Relaxed point defects in VS (P63/mmc)

Each is one defect in a periodic cell, named by the atoms that it adds and removes. Nearby atoms may have rearranged, and its site needn't be the most stable one. Unless it was free, the lattice is the bulk crystal's, which may come from another functional.

One interstitial Ni atom (NiS32V32), relaxed in r2SCAN with the lattice free:
65
Lattice="-6.9754 -6.1362 -5.886 6.9383 -6.0917 5.8877 -6.9648 -6.1316 5.8763" pbc="T T T"
V -6.958 -6.294 -2.978
V -8.602 -9.165 -2.923
V -5.237 -9.072 -2.928
S -5.246 -5.144 -1.571
S -6.952 -8.131 -1.373
S -3.491 -8.139 -1.441
V -1.761 -9.266 -0.056
V -3.576 -12.218 -0.016
V -8.664 -9.252 0.027
V -5.17 -9.228 0.015
V -3.571 -6.076 -0.033
V -1.647 -3.11 -0.005
S -12.246 -13.302 1.385
S -8.773 -13.31 1.385
S -5.312 -13.291 1.39
Ni 0.019 -8.148 1.385
S -5.292 -7.151 1.438
S -1.894 -7.136 1.439
S -1.823 -13.297 1.455
S -10.4 -10.278 1.515
S -6.944 -10.256 1.525
S 0.031 -10.314 1.502
S -3.444 -10.24 1.48
S -3.42 -4.101 1.495
S 0.065 -4.094 1.489
V -8.694 -15.227 2.932
V -5.202 -15.219 2.94
V -10.475 -12.385 2.88
V -7.02 -12.371 2.888
V -3.614 -12.279 2.893
V -5.156 -9.18 2.93
V -8.703 -9.08 2.925
V -3.576 -6.137 2.938
V -1.75 -9.168 2.979
V 1.832 -9.126 2.99
V -0.111 -6.092 2.968
S -8.77 -11.218 4.31
S -1.765 -11.241 4.311
S -6.96 -14.269 4.446
S -3.439 -14.228 4.43
S -5.294 -11.21 4.366
S -6.91 -8.166 4.402
S -3.445 -8.161 4.432
S -5.308 -5.091 4.362
S -1.832 -5.064 4.392
S 1.687 -5.069 4.358
S 5.12 -5.079 4.362
S 0.018 -8.16 4.454
S 3.492 -8.143 4.492
V -5.087 -15.389 5.839
V -7.068 -12.149 5.797
V -3.477 -12.094 5.808
V -3.578 -6.111 5.841
V -0.091 -6.086 5.85
V 6.831 -6.089 5.842
V -0.027 -12.089 5.855
V -1.737 -9.31 5.882
V 1.742 -9.3 5.889
V -5.138 -9.235 5.883
S -5.125 -13.214 7.277
S -1.784 -13.216 7.261
S -3.481 -10.24 7.439
S -0.003 -10.205 7.41
V -3.477 -12.37 8.818
V -0.111 -12.26 8.808
